Relaxed structures: In0.4375Ga0.5625As/GaAs0.625Sb0.375 on In0.375Al0.625As(001)

Each layer is strained to the substrate's lattice, and an alloy is one quasirandom cell.

A superlattice of the two layers (As41Ga38In10Sb7), relaxed in r2SCAN:
96
Lattice="8.235 0 0 0 8.235 0 0 0 35.0352" pbc="T T T"
In 8.209 4.126 0.707
In 8.211 8.224 0.696
Ga 4.133 0.06 0.779
Ga 4.132 4.055 0.751
As 6.076 4.097 2.249
As 2.147 4.184 2.172
As 2.129 8.167 2.199
As 6.099 0.021 2.274
Ga 2.111 6.16 3.624
Ga 6.124 6.162 3.628
In 2.083 2.073 3.708
Ga 6.133 2.075 3.681
As 8.232 6.092 4.956
As 8.114 2.151 5.117
As 4.121 6.176 5.086
As 4.224 2.054 5.217
Ga 4.146 4.155 6.526
Ga 8.19 4.169 6.515
Ga 4.158 8.193 6.536
In 8.199 8.191 6.542
As 2.063 4.124 7.851
As 2.173 8.234 7.947
As 6.154 4.228 7.97
As 6.065 8.131 8.065
In 2.133 2.088 9.507
In 6.119 2.086 9.513
In 2.122 6.151 9.507
Ga 6.118 6.156 9.506
As 8.13 6.172 10.881
As 0.01 2.059 11.003
As 4.23 6.152 11.098
As 4.127 2.073 11.225
In 8.196 4.157 12.529
Ga 4.163 8.189 12.546
In 8.198 8.191 12.526
Ga 4.162 4.155 12.572
As 2.149 4.238 13.968
As 2.155 8.11 13.962
As 6.091 4.121 14.099
As 6.087 8.227 14.093
In 2.106 2.058 15.41
Ga 6.127 2.059 15.477
Ga 2.098 6.172 15.47
Ga 6.145 6.172 15.491
As 0.006 6.171 16.84
As 8.156 2.062 16.864
As 4.117 6.169 16.917
As 4.194 2.064 16.984
Ga 8.222 0.008 18.228
Ga 4.131 4.133 18.337
Ga 8.221 4.108 18.254
Ga 4.131 8.219 18.309
As 2.033 0.011 19.631
As 2.032 4.104 19.676
As 6.204 4.121 19.707
As 6.204 8.227 19.661
Ga 1.974 6.198 21.018
Ga 2.047 2.033 21.074
Ga 6.189 2.033 21.08
Ga 6.264 6.196 21.053
As 0.002 2.026 22.478
As 4.117 2.009 22.473
As 0.01 6.215 22.491
Sb 4.11 6.201 22.535
Ga 0.003 4.116 23.791
Ga 4.115 3.982 23.908
Ga 0.003 0.013 23.956
Ga 4.116 0.11 24.064
As 2.023 0.049 25.425
As 6.214 0.048 25.422
Sb 2.019 4.084 25.429
Sb 6.216 4.085 25.424
Ga 2.052 6.284 26.853
Ga 6.183 6.284 26.853
Ga 1.943 1.966 26.973
Ga 6.292 1.966 26.973
Sb 4.116 2.021 28.441
Sb 4.117 6.217 28.442
As 0.002 2.013 28.478
Sb 0.001 6.207 28.464
Ga 0.002 4.007 29.938
Ga 0.002 0.097 30.007
Ga 4.115 4.111 29.994
Ga 4.115 0.008 30.071
As 2.048 0.033 31.422
As 6.187 0.04 31.409
As 2.051 4.08 31.376
As 6.184 4.073 31.363
Ga 1.99 6.167 32.734
Ga 6.25 6.167 32.698
Ga 6.139 2.063 32.85
Ga 2.094 2.064 32.854
As 8.219 6.168 34.12
As 8.232 2.065 34.156
As 4.118 2.056 34.334
Sb 4.14 6.177 34.253
